Relaxed structures from a DFT study of these cases:
- (1,3-cyclohexadiene)(p-cymene)ruthenium adsorbed on a full inhibitor layer of bis(dimethylamino)dimethylsilane (bound by SiMe2(NMe2)2 + H* → SiC4H12N* + C2H7N; 2.1 per nm²) on amorphous SiO2 with 4.1 OH per nm²
- the reaction O-H* + Ru(cymene)(chd) → O-Ru(cymene)(chd·H)* (Ru(cymene)(chd) = (1,3-cyclohexadiene)(p-cymene)ruthenium) at a full inhibitor layer of bis(dimethylamino)dimethylsilane (bound by SiMe2(NMe2)2 + H* → SiC4H12N* + C2H7N; 2.1 per nm²) on amorphous SiO2 with 4.1 OH per nm²
- the reaction O-H* + Ru(cymene)(chd) → O-Ru(chd)(cymene·H)* (Ru(cymene)(chd) = (1,3-cyclohexadiene)(p-cymene)ruthenium) at a full inhibitor layer of bis(dimethylamino)dimethylsilane (bound by SiMe2(NMe2)2 + H* → SiC4H12N* + C2H7N; 2.1 per nm²) on amorphous SiO2 with 4.1 OH per nm²
- the reaction [C4H12NSi]* + Ru(cymene)(chd) → [C4H12NSi]Ru(cymene)* + chd (Ru(cymene)(chd) = (1,3-cyclohexadiene)(p-cymene)ruthenium) at a full inhibitor layer of bis(dimethylamino)dimethylsilane (bound by SiMe2(NMe2)2 + H* → SiC4H12N* + C2H7N; 2.1 per nm²) on amorphous SiO2 with 4.1 OH per nm²
- (1,3-cyclohexadiene)(p-cymene)ruthenium adsorbed on a full inhibitor layer of bis(dimethylamino)dimethylsilane (bound by SiMe2(NMe2)2 + H* → SiC4H12N* + C2H7N; 2.1 per nm²), less one molecule per cell, on amorphous SiO2 with 4.1 OH per nm²
- the reaction O-H* + Ru(cymene)(chd) → O-Ru(cymene)(chd·H)* (Ru(cymene)(chd) = (1,3-cyclohexadiene)(p-cymene)ruthenium) at a full inhibitor layer of bis(dimethylamino)dimethylsilane (bound by SiMe2(NMe2)2 + H* → SiC4H12N* + C2H7N; 2.1 per nm²), less one molecule per cell, on amorphous SiO2 with 4.1 OH per nm²
- the reaction O-H* + Ru(cymene)(chd) → O-Ru(chd)(cymene·H)* (Ru(cymene)(chd) = (1,3-cyclohexadiene)(p-cymene)ruthenium) at a full inhibitor layer of bis(dimethylamino)dimethylsilane (bound by SiMe2(NMe2)2 + H* → SiC4H12N* + C2H7N; 2.1 per nm²), less one molecule per cell, on amorphous SiO2 with 4.1 OH per nm²
- the reaction [C4H12NSi]* + Ru(cymene)(chd) → [C4H12NSi]Ru(cymene)* + chd (Ru(cymene)(chd) = (1,3-cyclohexadiene)(p-cymene)ruthenium) at a full inhibitor layer of bis(dimethylamino)dimethylsilane (bound by SiMe2(NMe2)2 + H* → SiC4H12N* + C2H7N; 2.1 per nm²), less one molecule per cell, on amorphous SiO2 with 4.1 OH per nm²

They can include metastable forms and reference structures, such as a clean host or a free molecule. Learned potentials proposed many of the starting structures, and made any amorphous part.

A slab (C24H56N2O60RuSi31), relaxed in r2SCAN+rVV10 with the first 34 atoms held:
174
Lattice="12.0481 0 0 -0.1842 12.0409 0 0 0 30" pbc="T T F"
H 6.495 8.504 6
H 1.397 2.37 6.221
H 5.891 4.253 6.189
H 11.44 11.547 6.236
O 0.269 11.591 6.618
O 0.771 2.226 6.933
O 8.161 3.645 7.092
H 10.633 4.226 7.212
Si 6.606 3.958 7.436
Si 6.571 8.685 7.449
Si 0.771 0.764 7.654
O 7.192 10.182 7.744
H 2.94 4.14 7.884
Si 9.444 3.98 8.027
O 5.941 2.668 8.148
O 7.549 7.546 8.092
O 5.076 8.57 8.086
O 2.237 0.405 8.21
O 6.488 5.182 8.481
O 9.145 0.083 8.704
O 11.695 0.874 8.784
O 9.067 5.368 8.81
O 3.884 10.753 8.875
O 9.703 2.679 8.951
Si 7.654 6.183 8.968
Si 7.948 10.878 9.001
Si 3.326 0.06 9.346
Si 10.2 1.178 9.301
Si 4.285 9.267 9.312
O 8.806 9.659 9.647
O 2.968 8.441 9.835
O 6.863 11.426 10.101
O 5.329 9.28 10.562
O 2.308 11.819 10.685
Si 3.022 4.295 9.331
O 3.018 5.89 9.47
O 4.473 1.163 9.661
Si 5.367 2.512 9.662
O 4.392 3.745 9.992
O 1.815 3.583 10.148
O 7.324 6.45 10.525
Si 2.852 7.023 10.579
O 6.563 2.619 10.765
O 10.348 1.079 10.899
Si 9.19 9.488 11.224
O 1.408 6.785 11.286
O 11.747 3.259 11.547
O 10.654 10.048 11.535
O 4.135 7.035 11.586
Si 1.319 3.305 11.668
O 9.023 7.97 11.727
Si 7.089 11.492 11.708
O 9.066 3.16 11.831
Si 10.49 2.323 11.923
Si 4.974 8.401 11.918
O 7.972 0.856 12.033
Si 7.602 2.419 11.991
Si 7.677 7.093 11.96
Si 2.006 0.278 12.144
O 8.14 10.344 12.109
O 1.969 1.913 12.219
O 0.323 11.806 12.384
O 6.421 7.982 12.497
O 1.73 4.569 12.632
O 5.844 11.366 12.729
Si 1.191 6.111 12.753
O 3.998 9.265 12.865
Si 11.393 10.622 12.857
O 7.976 5.984 13.073
O 2.755 11.613 13.267
O 10.758 1.811 13.409
O 11.744 6.086 13.385
O 0.197 9.353 13.394
O 7.047 2.791 13.46
H 9.315 3.875 13.537
O 1.952 7.19 13.719
O 10.34 11.273 13.927
Si 3.375 10.279 13.964
O 9.331 4.219 14.441
Si 1.142 8.466 14.37
H 7.973 10.385 14.406
Si 5.942 11.341 14.387
Si 10.284 0.751 14.547
Si 8.614 5.671 14.529
H 5.009 6.438 14.643
O 8.721 1.098 14.819
O 6.189 0.803 14.947
Si 7.329 1.948 14.857
Si 11.334 6.439 14.947
O 9.751 6.77 14.932
H 5.63 8.071 14.901
O 2.281 9.492 14.878
O 7.138 10.376 14.886
O 4.56 10.729 14.949
H 1.238 2.682 15.171
C 5.218 7.194 15.404
O 0.129 7.766 15.43
H 2.417 3.958 15.502
O 7.504 5.605 15.682
O 11.173 0.874 15.864
O 11.67 5.224 15.924
H 4.28 7.486 15.871
C 1.703 3.273 15.964
H 7.267 3.849 16.042
O 7.132 2.89 16.136
H 11.171 1.741 16.393
H 1.552 11.487 16.487
H 2.266 2.587 16.601
Si 6.483 6.577 16.612
H 7.913 8.574 16.606
H 3.959 5.353 16.774
H 9.554 4.107 16.932
Si 0.407 4.186 16.92
H 11.786 9.851 17.075
H 2.521 8.091 17.197
H 4.776 9.335 17.19
H 3.795 0.605 17.256
H 4.642 3.843 17.403
C 7.586 7.863 17.367
N 11.266 3.018 17.485
C 1.73 11.616 17.549
C 4.508 4.915 17.608
C 9.917 3.513 17.766
N 5.768 5.595 17.802
H 8.482 7.413 17.802
H 10.785 11.096 17.807
H 9.232 2.671 17.897
C 3.074 0.263 17.99
C 11.596 10.39 18.004
H 5.53 1.787 18.071
H 1.722 5.953 18.052
C 3.037 8.35 18.117
H 7.063 8.421 18.146
C 4.29 9.035 18.112
H 5.94 0.105 18.412
H 0.735 1.891 18.442
C 1.05 5.152 18.363
H 3.885 5.017 18.504
C 0.778 11.104 18.474
C 11.759 2.224 18.619
H 11.14 1.33 18.739
H 9.886 4.122 18.681
H 11.255 9.671 18.751
C 5.752 1.078 18.871
H 6.757 4.05 18.863
H 0.219 5.615 18.903
Ru 2.795 10.279 18.944
C 6.498 5.114 18.958
H 1.593 4.52 19.068
H 7.422 5.679 19.091
H 6.676 1.415 19.348
C 3.362 0.372 19.373
C 2.459 8.209 19.423
C 4.732 9.427 19.417
H 5.583 10.105 19.45
H 1.423 7.88 19.452
H 11.73 2.791 19.558
H 3.954 3.053 19.677
C 4.63 1.005 19.9
H 5.898 5.232 19.869
C 1.042 11.28 19.859
C 2.219 11.916 20.314
C 4.315 2.393 20.469
H 3.432 6.634 20.528
H 5.488 7.7 20.456
C 3.311 7.727 20.58
C 4.673 8.431 20.56
H 0.359 10.848 20.582
H 4.964 0.369 20.728
H 5.209 2.848 20.901
H 3.548 2.342 21.244
H 2.418 11.995 21.375
H 2.787 7.932 21.517
H 4.85 8.955 21.503

A slab (C24H56N2O60RuSi31), relaxed in r2SCAN+rVV10 with the first 34 atoms held:
174
Lattice="12.0481 0 0 -0.1842 12.0409 0 0 0 30" pbc="T T F"
H 6.495 8.504 6
H 1.397 2.37 6.221
H 5.891 4.253 6.189
H 11.44 11.547 6.236
O 0.269 11.591 6.618
O 0.771 2.226 6.933
O 8.161 3.645 7.092
H 10.633 4.226 7.212
Si 6.606 3.958 7.436
Si 6.571 8.685 7.449
Si 0.771 0.764 7.654
O 7.192 10.182 7.744
H 2.94 4.14 7.884
Si 9.444 3.98 8.027
O 5.941 2.668 8.148
O 7.549 7.546 8.092
O 5.076 8.57 8.086
O 2.237 0.405 8.21
O 6.488 5.182 8.481
O 9.145 0.083 8.704
O 11.695 0.874 8.784
O 9.067 5.368 8.81
O 3.884 10.753 8.875
O 9.703 2.679 8.951
Si 7.654 6.183 8.968
Si 7.948 10.878 9.001
Si 3.326 0.06 9.346
Si 10.2 1.178 9.301
Si 4.285 9.267 9.312
O 8.806 9.659 9.647
O 2.968 8.441 9.835
O 6.863 11.426 10.101
O 5.329 9.28 10.562
O 2.308 11.819 10.685
Si 3.024 4.294 9.331
O 3.026 5.889 9.466
O 4.473 1.162 9.661
Si 5.368 2.51 9.662
O 4.392 3.743 9.993
O 1.815 3.585 10.149
O 7.32 6.452 10.523
Si 2.856 7.021 10.575
O 6.565 2.617 10.763
O 10.346 1.08 10.899
Si 9.187 9.487 11.225
O 1.41 6.781 11.275
O 11.747 3.258 11.547
O 10.652 10.044 11.539
O 4.135 7.035 11.586
Si 1.318 3.304 11.668
O 9.019 7.97 11.727
Si 7.086 11.492 11.709
O 9.065 3.16 11.836
Si 10.489 2.323 11.925
Si 4.974 8.401 11.918
O 7.972 0.855 12.035
Si 7.601 2.418 11.991
Si 7.675 7.092 11.958
Si 2.003 0.275 12.144
O 8.136 10.343 12.109
O 1.967 1.911 12.219
O 0.318 11.806 12.382
O 6.419 7.978 12.5
O 1.726 4.569 12.632
Si 1.189 6.111 12.742
O 5.84 11.37 12.73
O 4.001 9.263 12.87
Si 11.391 10.623 12.859
O 7.977 5.978 13.065
O 2.748 11.605 13.267
O 10.757 1.814 13.413
O 11.734 6.097 13.356
O 0.198 9.359 13.402
O 7.04 2.791 13.457
H 9.294 3.865 13.562
O 1.949 7.186 13.713
O 10.333 11.274 13.925
Si 3.375 10.276 13.968
Si 1.142 8.462 14.371
H 7.976 10.411 14.41
Si 5.938 11.349 14.39
Si 10.278 0.752 14.548
O 9.291 4.212 14.465
Si 8.597 5.676 14.53
O 8.717 1.108 14.82
O 6.184 0.811 14.948
Si 7.323 1.957 14.858
Si 11.332 6.43 14.924
H 4.805 6.686 14.94
O 9.751 6.76 14.926
H 5.795 8.149 14.889
O 2.286 9.482 14.883
O 7.139 10.389 14.887
O 4.555 10.738 14.952
H 1.328 2.72 15.161
O 0.124 7.754 15.422
H 2.499 3.974 15.597
C 5.299 7.443 15.556
O 7.476 5.655 15.677
O 11.164 0.863 15.869
O 11.684 5.195 15.869
C 1.752 3.283 15.997
H 7.245 3.86 16.041
O 7.121 2.901 16.137
H 4.543 7.994 16.115
H 11.173 1.734 16.386
H 8.256 8.507 16.484
H 2.274 2.571 16.643
H 1.313 11.07 16.569
Si 6.593 6.711 16.658
H 9.575 4.139 16.946
Si 0.417 4.192 16.902
H 4.016 5.651 16.972
H 3.553 0.182 17.296
C 7.816 7.944 17.309
H 11.515 9.486 17.284
N 11.281 3.025 17.471
H 4.659 4.104 17.558
H 2.862 7.932 17.598
C 1.433 11.331 17.612
H 10.526 10.867 17.749
C 9.935 3.522 17.766
C 4.583 5.18 17.775
H 8.636 7.465 17.85
H 4.797 9.547 17.79
H 9.245 2.682 17.877
N 5.886 5.795 17.907
H 5.205 1.543 17.988
H 1.669 6.028 17.96
H 7.333 8.658 17.979
C 2.6 12.01 18.029
C 11.285 10.165 18.107
C 1.022 5.225 18.315
H 0.737 1.853 18.391
C 11.777 2.215 18.592
C 3.198 8.328 18.552
C 0.46 10.906 18.552
H 11.137 1.339 18.725
H 9.91 4.109 18.695
H 4.011 5.301 18.702
C 4.319 9.208 18.709
H 5.448 12.03 18.721
H 0.174 5.69 18.828
C 5.385 1.031 18.937
H 6.833 4.162 18.869
H 10.858 9.583 18.925
C 6.655 5.239 19.002
H 3.382 2.997 19.141
H 1.585 4.65 19.052
H 7.623 5.736 19.086
Ru 2.469 10.191 19.252
C 2.991 0.329 19.401
H 6.256 1.506 19.394
H 11.786 2.779 19.534
H 5.864 8.114 19.724
H 1.53 7.566 19.769
C 2.458 8.126 19.754
C 4.184 1.126 19.872
C 5.251 9.01 19.889
C 0.651 11.267 19.914
H 6.125 5.378 19.953
H 5.946 9.853 19.951
C 3.762 2.584 20.079
C 1.797 11.997 20.322
H 4.606 3.199 20.397
H -0.067 10.94 20.658
H 4.474 0.713 20.845
H 2.971 2.666 20.828
C 2.961 8.862 20.876
C 4.444 8.879 21.185
H 2.127 0.171 21.375
H 4.727 7.968 21.733
H 2.314 8.892 21.751
H 4.654 9.716 21.857

A slab (C24H56N2O60RuSi31), relaxed in r2SCAN+rVV10 with the first 34 atoms held:
174
Lattice="12.0481 0 0 -0.1842 12.0409 0 0 0 30" pbc="T T F"
H 6.495 8.504 6
H 1.397 2.37 6.221
H 5.891 4.253 6.189
H 11.44 11.547 6.236
O 0.269 11.591 6.618
O 0.771 2.226 6.933
O 8.161 3.645 7.092
H 10.633 4.226 7.212
Si 6.606 3.958 7.436
Si 6.571 8.685 7.449
Si 0.771 0.764 7.654
O 7.192 10.182 7.744
H 2.94 4.14 7.884
Si 9.444 3.98 8.027
O 5.941 2.668 8.148
O 7.549 7.546 8.092
O 5.076 8.57 8.086
O 2.237 0.405 8.21
O 6.488 5.182 8.481
O 9.145 0.083 8.704
O 11.695 0.874 8.784
O 9.067 5.368 8.81
O 3.884 10.753 8.875
O 9.703 2.679 8.951
Si 7.654 6.183 8.968
Si 7.948 10.878 9.001
Si 3.326 0.06 9.346
Si 10.2 1.178 9.301
Si 4.285 9.267 9.312
O 8.806 9.659 9.647
O 2.968 8.441 9.835
O 6.863 11.426 10.101
O 5.329 9.28 10.562
O 2.308 11.819 10.685
Si 3.023 4.295 9.331
O 3.022 5.89 9.469
O 4.473 1.163 9.661
Si 5.367 2.511 9.662
O 4.392 3.745 9.992
O 1.816 3.585 10.15
O 7.323 6.45 10.524
Si 2.854 7.022 10.578
O 6.563 2.617 10.765
O 10.348 1.08 10.899
Si 9.189 9.487 11.224
O 1.41 6.784 11.283
O 11.747 3.261 11.545
O 10.653 10.047 11.537
O 4.135 7.036 11.587
Si 1.318 3.306 11.668
O 9.021 7.97 11.727
Si 7.089 11.492 11.708
O 9.066 3.161 11.83
Si 10.49 2.325 11.922
Si 4.974 8.402 11.918
O 7.974 0.855 12.033
Si 7.602 2.418 11.99
Si 7.675 7.093 11.96
Si 2.005 0.278 12.143
O 8.139 10.344 12.109
O 1.968 1.914 12.22
O 0.321 11.807 12.382
O 6.42 7.982 12.496
O 1.726 4.57 12.634
O 5.843 11.368 12.73
Si 1.189 6.113 12.75
O 3.997 9.266 12.866
Si 11.394 10.624 12.856
O 7.972 5.983 13.073
O 2.751 11.612 13.268
O 10.758 1.814 13.409
O 11.739 6.094 13.374
O 0.199 9.356 13.393
O 7.048 2.789 13.46
H 9.31 3.874 13.54
O 1.951 7.19 13.718
O 10.343 11.275 13.928
Si 3.374 10.279 13.965
O 9.323 4.218 14.444
Si 1.141 8.467 14.369
H 7.974 10.393 14.412
Si 5.941 11.343 14.388
Si 10.285 0.754 14.546
Si 8.609 5.672 14.529
H 4.99 6.482 14.676
O 8.723 1.097 14.818
O 6.19 0.804 14.949
Si 7.331 1.948 14.857
Si 11.33 6.441 14.938
O 9.747 6.771 14.929
H 5.682 8.092 14.895
O 2.282 9.49 14.881
O 7.136 10.375 14.885
O 4.559 10.731 14.949
H 1.284 2.678 15.221
C 5.243 7.242 15.42
O 0.126 7.765 15.427
H 2.428 3.994 15.515
O 7.5 5.61 15.684
O 11.175 0.88 15.864
O 11.669 5.219 15.904
H 4.325 7.581 15.896
C 1.733 3.303 15.998
H 7.269 3.849 16.041
O 7.138 2.89 16.137
H 11.177 1.747 16.386
H 1.634 11.499 16.523
Si 6.502 6.6 16.622
H 7.919 8.607 16.628
H 2.316 2.65 16.652
H 3.974 5.397 16.776
Si 0.412 4.21 16.924
H 9.565 4.126 16.957
H -0.149 9.8 17.136
H 2.621 8.124 17.246
H 4.866 9.379 17.238
H 3.856 0.648 17.301
H 4.636 3.889 17.43
C 7.631 7.865 17.376
N 11.282 3.034 17.491
C 4.51 4.965 17.622
C 1.804 11.635 17.585
C 9.932 3.522 17.782
N 5.774 5.637 17.818
H 8.549 7.405 17.751
H 10.885 11.086 17.773
H 9.249 2.677 17.904
C 3.136 0.298 18.031
H 1.695 6.016 18.022
C 11.683 10.384 18.032
H 5.579 1.844 18.121
C 3.135 8.385 18.166
H 7.141 8.39 18.197
C 4.381 9.079 18.16
H 0.757 1.899 18.427
C 1.024 5.221 18.351
H 6.001 0.168 18.474
H 3.878 5.082 18.51
C 0.853 11.114 18.507
C 11.784 2.233 18.616
H 11.166 1.34 18.739
H 9.902 4.119 18.706
H 11.311 9.704 18.799
C 5.801 1.142 18.927
H 6.756 4.104 18.903
H 0.182 5.697 18.861
C 6.491 5.168 18.985
Ru 2.876 10.314 18.987
H 1.562 4.62 19.087
H 7.41 5.739 19.126
C 3.415 0.412 19.415
H 6.718 1.489 19.408
H 1.526 7.901 19.504
C 2.559 8.24 19.472
C 4.82 9.481 19.463
H 5.666 10.165 19.492
H 11.766 2.796 19.559
H 3.972 3.102 19.706
C 4.672 1.064 19.947
H 5.879 5.29 19.888
C 1.108 11.296 19.892
C 2.275 11.946 20.352
C 4.338 2.452 20.504
H 5.598 7.778 20.526
H 3.562 6.675 20.56
C 3.419 7.764 20.625
C 4.768 8.494 20.613
H 0.426 10.858 20.613
H 5.007 0.438 20.782
H 5.225 2.92 20.936
H 3.568 2.398 21.276
H 2.468 12.03 21.414
H 2.891 7.946 21.565
H 4.923 9.03 21.553

A slab (C8H34N2O60Si31), relaxed in r2SCAN+rVV10 with the first 34 atoms held:
135
Lattice="12.0481 0 0 -0.1842 12.0409 0 0 0 27.5" pbc="T T F"
H 6.495 8.504 6
H 1.397 2.37 6.221
H 5.891 4.253 6.189
H 11.44 11.547 6.235
O 0.269 11.591 6.618
O 0.771 2.226 6.933
O 8.161 3.645 7.092
H 10.633 4.226 7.212
Si 6.606 3.958 7.436
Si 6.571 8.685 7.449
Si 0.771 0.764 7.654
O 7.192 10.182 7.743
H 2.94 4.14 7.884
Si 9.444 3.98 8.027
O 5.941 2.668 8.148
O 7.549 7.546 8.092
O 5.076 8.57 8.086
O 2.237 0.405 8.21
O 6.488 5.182 8.481
O 9.145 0.083 8.704
O 11.695 0.874 8.784
O 9.067 5.368 8.81
O 3.884 10.753 8.875
O 9.703 2.679 8.951
Si 7.654 6.183 8.968
Si 7.948 10.878 9
Si 3.326 0.06 9.347
Si 10.2 1.178 9.301
Si 4.285 9.267 9.312
O 8.806 9.659 9.647
O 2.968 8.441 9.835
O 6.863 11.426 10.101
O 5.329 9.28 10.562
O 2.308 11.819 10.685
Si 3.022 4.295 9.33
O 3.016 5.89 9.47
O 4.473 1.163 9.66
Si 5.367 2.512 9.663
O 4.391 3.746 9.991
O 1.814 3.583 10.145
O 7.315 6.456 10.523
Si 2.85 7.024 10.577
O 6.557 2.619 10.775
O 10.341 1.078 10.899
Si 9.188 9.484 11.222
O 1.403 6.797 11.278
O 11.738 3.261 11.53
O 10.657 10.035 11.523
O 4.13 7.036 11.587
Si 1.308 3.308 11.661
O 9.01 7.97 11.732
Si 7.089 11.489 11.708
O 9.06 3.161 11.834
Si 10.484 2.326 11.917
Si 4.968 8.403 11.92
O 7.971 0.853 12.036
Si 7.599 2.415 11.998
Si 7.665 7.091 11.962
Si 2.004 0.281 12.141
O 8.142 10.344 12.109
O 1.962 1.919 12.218
O 0.317 11.812 12.363
O 6.406 7.971 12.515
O 1.7 4.579 12.625
Si 1.167 6.123 12.74
O 5.844 11.357 12.729
Si 11.403 10.617 12.836
O 3.989 9.262 12.869
O 7.973 5.973 13.065
O 11.708 6.121 13.346
O 2.746 11.612 13.267
O 10.764 1.819 13.404
O 0.221 9.357 13.365
O 7.06 2.774 13.477
H 9.301 3.865 13.577
O 1.934 7.179 13.727
O 10.349 11.264 13.906
Si 3.367 10.28 13.969
Si 1.138 8.472 14.368
H 7.965 10.348 14.382
Si 5.947 11.321 14.387
Si 10.312 0.738 14.531
O 9.298 4.222 14.476
Si 8.581 5.676 14.535
O 8.753 1.077 14.822
Si 7.36 1.921 14.865
Si 11.312 6.458 14.916
O 9.725 6.766 14.947
O 2.279 9.489 14.887
O 7.137 10.341 14.873
O 4.559 10.724 14.947
O 6.22 0.778 14.954
H 1.485 2.83 15.063
H 5.422 7.947 15.139
H 4.579 6.399 15.189
H 2.533 4.225 15.33
O 0.097 7.785 15.41
O 7.44 5.635 15.659
O 11.235 0.851 15.827
C 1.913 3.477 15.832
C 5.059 7.161 15.807
O 11.69 5.225 15.859
H 7.294 3.818 16.043
O 7.195 2.859 16.155
H 11.329 1.731 16.302
H 2.577 2.869 16.449
H 4.304 7.61 16.456
H 7.851 8.543 16.64
Si 0.568 4.28 16.821
Si 6.507 6.501 16.758
H 9.749 4.019 17.028
H 4.12 5.026 17.154
N 11.555 3.018 17.423
C 7.594 7.84 17.435
H 5.048 3.576 17.58
C 10.194 3.402 17.806
H 1.829 6.156 17.817
H 8.529 7.456 17.848
H 9.576 2.507 17.914
C 4.813 4.605 17.883
N 6.005 5.425 17.985
H 1.126 1.88 18.16
C 1.206 5.346 18.204
H 7.079 8.4 18.218
C 0.116 2.17 18.454
H 11.579 1.254 18.568
H 7.258 3.892 18.741
H 0.375 5.804 18.747
H 10.17 3.949 18.759
H 4.297 4.565 18.85
H 1.806 4.78 18.919
C 6.936 4.916 18.975
H 7.823 5.548 19.031
H 0.163 2.673 19.428
H 6.472 4.902 19.969

A slab (C24H56N2O60RuSi31), relaxed in r2SCAN+rVV10 with the first 34 atoms held:
174
Lattice="12.0481 0 0 -0.1842 12.0409 0 0 0 30" pbc="T T F"
H 6.495 8.504 6
H 1.397 2.37 6.221
H 5.891 4.253 6.189
H 11.44 11.547 6.235
O 0.269 11.591 6.618
O 0.771 2.226 6.933
O 8.161 3.645 7.092
H 10.633 4.226 7.212
Si 6.606 3.958 7.436
Si 6.571 8.685 7.449
Si 0.771 0.764 7.654
O 7.192 10.182 7.744
H 2.94 4.14 7.884
Si 9.444 3.98 8.027
O 5.941 2.668 8.148
O 7.549 7.546 8.092
O 5.076 8.57 8.086
O 2.237 0.405 8.21
O 6.488 5.182 8.481
O 9.145 0.083 8.704
O 11.695 0.874 8.784
O 9.067 5.368 8.81
O 3.884 10.753 8.875
O 9.703 2.679 8.951
Si 7.654 6.183 8.968
Si 7.948 10.878 9.001
Si 3.326 0.06 9.346
Si 10.2 1.178 9.301
Si 4.285 9.267 9.312
O 8.806 9.659 9.647
O 2.968 8.441 9.835
O 6.863 11.426 10.101
O 5.329 9.28 10.562
O 2.308 11.819 10.685
Si 3.02 4.286 9.339
O 3.04 5.883 9.474
O 4.487 1.154 9.664
Si 5.382 2.506 9.672
O 4.386 3.726 10.003
O 1.796 3.605 10.164
O 7.285 6.475 10.508
Si 2.851 7.021 10.571
O 6.591 2.628 10.775
O 10.333 1.05 10.907
Si 9.169 9.471 11.222
O 1.398 6.803 11.253
O 10.642 10.023 11.472
O 11.753 3.157 11.62
O 4.12 7.042 11.598
Si 1.312 3.298 11.686
O 8.984 7.958 11.748
Si 7.072 11.492 11.701
O 9.12 3.094 11.944
Si 4.957 8.41 11.917
O 7.98 0.835 12.025
Si 10.522 2.199 12.041
Si 7.628 2.4 12.01
Si 7.63 7.085 11.953
Si 1.993 0.306 12.126
O 8.102 10.319 12.11
O 2.037 1.938 12.224
O 0.276 11.9 12.273
O 6.39 7.981 12.525
O 1.646 4.596 12.634
Si 1.104 6.133 12.704
Si 11.437 10.639 12.739
O 5.8 11.415 12.697
O 3.992 9.285 12.861
O 7.856 5.912 13.02
O 0.429 9.444 13.104
O 11.61 6.213 13.216
O 2.685 11.608 13.272
O 10.823 1.68 13.533
O 7.055 2.74 13.484
H 9.34 3.905 13.594
O 1.867 7.149 13.734
H 5.065 5.552 13.786
O 10.395 11.15 13.869
H 7.763 10.17 14.044
Si 3.345 10.292 13.953
Si 1.126 8.528 14.236
Si 5.908 11.35 14.351
O 9.298 4.292 14.483
Si 8.501 5.704 14.493
Si 10.343 0.566 14.676
Si 11.167 6.653 14.747
O 7.116 10.351 14.74
O 8.75 0.979 14.759
Si 7.409 1.874 14.848
H 4.805 4.107 14.754
C 4.749 5.197 14.77
O 9.57 6.908 14.765
H 3.706 5.489 14.899
O 2.297 9.441 14.859
O 4.519 10.777 14.933
O 6.224 0.774 15
H 1.988 4.214 15.086
H 5.805 8.218 15.109
O -0.099 8.036 15.172
H 0.895 2.914 15.545
O 7.413 5.66 15.67
O 11.58 5.549 15.802
C 1.535 3.707 15.941
H 1.047 11.645 15.992
O 11.038 0.509 16.087
O 7.306 2.819 16.145
H 7.593 3.74 16.069
Si 5.808 5.974 16.075
C 5.631 7.814 16.108
H 9.006 9.48 16.12
H 4.626 8.11 16.419
H 2.339 3.249 16.514
H 7.929 11.659 16.54
H 2.227 6.736 16.73
H 10.259 3.572 16.76
H 6.35 8.313 16.763
H 2.411 10.827 16.751
H 2.737 1.3 16.864
Si 0.568 4.946 16.927
H 4.599 3.535 16.959
C 1.537 11.448 16.951
C 9.055 9.92 17.107
H 11.092 7.905 17.223
H 0.366 1.85 17.283
C 8.415 11.166 17.367
C 2.166 0.715 17.588
N 5.482 5.323 17.623
C 1.729 6.252 17.576
H 9.562 7.17 17.682
C 10.385 3.644 17.841
C 4.982 3.987 17.872
H 0.726 9.594 17.865
C 0.629 10.678 17.887
Ru 10.591 11.342 17.947
H 5.973 0.085 17.974
H 7.864 1.651 18.004
C 10.322 7.892 17.99
C 0.97 1.495 18.116
H 10.428 2.619 18.234
N 11.576 4.406 18.172
H 2.524 5.823 18.192
H 1.225 7.028 18.155
C 9.721 9.251 18.155
H 5.771 3.33 18.255
H 9.486 4.128 18.254
H 2.839 0.486 18.424
H 4.169 4.009 18.614
H 6.423 6.924 18.609
C 8.432 11.813 18.614
H 1.3 2.377 18.675
C 6.065 5.914 18.81
C 6.29 0.525 18.922
C 7.756 0.983 18.863
H 10.769 7.541 18.92
C 0.144 0.621 19.027
H 5.631 1.368 19.137
C 0.289 11.286 19.129
H 6.915 5.321 19.185
C 9.815 9.923 19.397
C 11.796 4.546 19.587
H 5.325 5.976 19.619
C 9.249 11.209 19.61
H 5.968 11.819 19.709
H 0.643 5.136 19.787
H 11.764 1.095 19.908
H 0.152 10.721 20.044
C 8.129 1.753 20.124
H 9.185 2.028 20.134
H 11.918 3.573 20.087
H 10.944 5.048 20.071
H 7.543 2.672 20.181
H 10.388 9.459 20.192
H 9.395 11.694 20.568
H 7.912 1.173 21.026
